Relaxed surfaces of NdRhZn (Pnma)

Miller indices refer to the conventional cell with roughly a = 7.1 Å, b = 4.1 Å, c = 8.2 Å. A slab's termination, or an adsorbate's site, needn't be the most stable one. Unless it was free, the lattice is the bulk crystal's, which may come from another functional.

A (210) slab (16 Nd, 16 Rh and 16 Zn atoms), relaxed in r2SCAN:
48
Lattice="8.1682 0 0 0 10.8649 0 0 0 25.0508" pbc="T T F"
Rh 1.053 0.365 8.028
Nd 2.549 2.897 8.02
Rh 3.031 5.797 8.028
Nd 1.535 8.329 8.02
Zn 0.539 5.345 8.505
Zn 3.545 10.778 8.505
Zn 7.575 2.255 8.634
Zn 4.677 7.687 8.634
Nd 5.628 4.764 8.988
Nd 6.624 10.196 8.988
Rh 5.024 1.896 9.242
Rh 7.228 7.329 9.242
Rh 0.933 3.533 10.323
Rh 3.151 8.965 10.323
Nd 1.487 0.622 10.72
Nd 2.597 6.054 10.72
Zn 3.552 2.991 11.061
Zn 0.532 8.423 11.061
Zn 4.587 0.168 11.236
Zn 7.665 5.601 11.236
Nd 6.599 2.5 11.694
Nd 5.653 7.933 11.694
Rh 5.088 5.002 11.897
Rh 7.165 10.434 11.897
Rh 3.081 1.25 13.154
Rh 1.004 6.682 13.154
Nd 1.569 3.752 13.356
Nd 2.515 9.184 13.356
Zn 0.503 0.651 13.815
Zn 3.581 6.084 13.815
Zn 4.616 3.261 13.99
Zn 7.636 8.694 13.99
Nd 5.572 0.197 14.331
Nd 6.681 5.63 14.331
Rh 7.236 2.719 14.728
Rh 5.017 8.151 14.728
Rh 3.144 4.356 15.809
Rh 0.94 9.788 15.809
Nd 2.54 1.488 16.063
Nd 1.544 6.921 16.063
Zn 0.593 3.997 16.417
Zn 3.491 9.43 16.417
Zn 7.629 0.907 16.546
Zn 4.623 6.339 16.546
Rh 5.137 0.455 17.023
Nd 5.619 3.355 17.031
Rh 7.115 5.887 17.023
Nd 6.633 8.788 17.031

A (210) slab with H2O added as an adsorbate (2 H, 16 Nd, 1 O, 16 Rh and 16 Zn atoms), relaxed in r2SCAN with the first 24 atoms held:
51
Lattice="8.1682 0 0 0 10.8649 0 0 0 25.0508" pbc="T T F"
Rh 1.053 0.365 6.778
Nd 2.549 2.897 6.77
Rh 3.031 5.797 6.778
Nd 1.535 8.329 6.77
Zn 0.539 5.345 7.255
Zn 3.545 10.778 7.255
Zn 7.575 2.255 7.384
Zn 4.677 7.687 7.384
Nd 5.628 4.764 7.738
Nd 6.624 10.196 7.738
Rh 5.024 1.896 7.992
Rh 7.228 7.329 7.992
Rh 0.933 3.533 9.073
Rh 3.151 8.965 9.073
Nd 1.487 0.622 9.47
Nd 2.597 6.054 9.47
Zn 3.552 2.991 9.811
Zn 0.532 8.423 9.811
Zn 4.587 0.168 9.986
Zn 7.665 5.601 9.986
Nd 6.599 2.5 10.444
Nd 5.653 7.933 10.444
Rh 5.088 5.002 10.647
Rh 7.165 10.434 10.647
Rh 3.078 1.255 11.903
Rh 0.996 6.69 11.896
Nd 1.569 3.759 12.118
Nd 2.528 9.188 12.109
Zn 0.503 0.662 12.561
Zn 3.583 6.093 12.559
Zn 4.613 3.262 12.742
Zn 7.627 8.696 12.769
Nd 5.573 0.197 13.087
Nd 6.67 5.632 13.08
Rh 7.234 2.726 13.486
Rh 5.005 8.16 13.463
Rh 3.147 4.369 14.563
Rh 0.954 9.81 14.568
Nd 2.548 1.48 14.81
Nd 1.536 6.923 14.771
Zn 0.6 4.002 15.178
Zn 3.492 9.412 15.188
Zn 7.63 0.917 15.293
Zn 4.618 6.369 15.299
Rh 5.137 0.444 15.776
Nd 5.619 3.373 15.777
Rh 7.109 5.887 15.762
Nd 6.657 8.808 15.893
H 0.813 9.518 17.341
O 0.105 9.101 17.878
H 0.515 8.34 18.307

A (210) slab with H2O added as an adsorbate (2 H, 16 Nd, 1 O, 16 Rh and 16 Zn atoms), relaxed in r2SCAN with the first 24 atoms held:
51
Lattice="8.1682 0 0 0 10.8649 0 0 0 25.0508" pbc="T T F"
Rh 1.053 0.365 6.778
Nd 2.549 2.897 6.77
Rh 3.031 5.797 6.778
Nd 1.535 8.329 6.77
Zn 0.539 5.345 7.255
Zn 3.545 10.778 7.255
Zn 7.575 2.255 7.384
Zn 4.677 7.687 7.384
Nd 5.628 4.764 7.738
Nd 6.624 10.196 7.738
Rh 5.024 1.896 7.992
Rh 7.228 7.329 7.992
Rh 0.933 3.533 9.073
Rh 3.151 8.965 9.073
Nd 1.487 0.622 9.47
Nd 2.597 6.054 9.47
Zn 3.552 2.991 9.811
Zn 0.532 8.423 9.811
Zn 4.587 0.168 9.986
Zn 7.665 5.601 9.986
Nd 6.599 2.5 10.444
Nd 5.653 7.933 10.444
Rh 5.088 5.002 10.647
Rh 7.165 10.434 10.647
Rh 3.088 1.255 11.902
Rh 1.001 6.691 11.914
Nd 1.567 3.765 12.108
Nd 2.526 9.18 12.105
Zn 0.511 0.682 12.534
Zn 3.569 6.094 12.581
Zn 4.61 3.265 12.741
Zn 7.63 8.68 12.755
Nd 5.59 0.196 13.088
Nd 6.676 5.623 13.08
Rh 7.229 2.714 13.47
Rh 5.032 8.148 13.466
Rh 0.966 9.852 14.494
Rh 3.125 4.369 14.559
Nd 2.557 1.488 14.802
Nd 1.527 6.923 14.878
Zn 3.511 9.433 15.146
Zn 0.59 3.986 15.167
Zn 7.64 0.917 15.306
Zn 4.6 6.359 15.3
Rh 5.161 0.437 15.789
Nd 5.615 3.369 15.774
Rh 7.061 5.825 15.771
Nd 6.651 8.787 15.822
H 1.263 9.13 16.853
O 0.764 8.363 17.242
H 1.07 8.229 18.149

A (210) slab with NH3 added as an adsorbate (3 H, 1 N, 16 Nd, 16 Rh and 16 Zn atoms), relaxed in r2SCAN with the first 24 atoms held:
52
Lattice="8.1682 0 0 0 10.8649 0 0 0 25.0508" pbc="T T F"
Rh 1.053 0.365 6.778
Nd 2.549 2.897 6.77
Rh 3.031 5.797 6.778
Nd 1.535 8.329 6.77
Zn 0.539 5.345 7.255
Zn 3.545 10.778 7.255
Zn 7.575 2.255 7.384
Zn 4.677 7.687 7.384
Nd 5.628 4.764 7.738
Nd 6.624 10.196 7.738
Rh 5.024 1.896 7.992
Rh 7.228 7.329 7.992
Rh 0.933 3.533 9.073
Rh 3.151 8.965 9.073
Nd 1.487 0.622 9.47
Nd 2.597 6.054 9.47
Zn 3.552 2.991 9.811
Zn 0.532 8.423 9.811
Zn 4.587 0.168 9.986
Zn 7.665 5.601 9.986
Nd 6.599 2.5 10.444
Nd 5.653 7.933 10.444
Rh 5.088 5.002 10.647
Rh 7.165 10.434 10.647
Rh 3.08 1.253 11.9
Rh 1 6.684 11.9
Nd 1.566 3.754 12.115
Nd 2.527 9.183 12.113
Zn 0.504 0.646 12.568
Zn 3.582 6.086 12.562
Zn 4.611 3.268 12.736
Zn 7.644 8.704 12.743
Nd 5.57 0.201 13.084
Nd 6.678 5.635 13.082
Rh 7.238 2.719 13.484
Rh 4.995 8.158 13.466
Rh 3.141 4.371 14.561
Rh 0.952 9.796 14.575
Nd 2.542 1.49 14.808
Nd 1.545 6.923 14.802
Zn 0.597 4 15.174
Zn 3.499 9.43 15.177
Zn 7.632 0.908 15.307
Zn 4.626 6.356 15.301
Rh 5.127 0.475 15.769
Nd 5.618 3.362 15.762
Rh 7.117 5.886 15.773
Nd 6.653 8.788 15.848
N 6.269 9.164 18.434
H 5.618 9.947 18.423
H 5.819 8.393 18.914
H 7.071 9.446 18.987
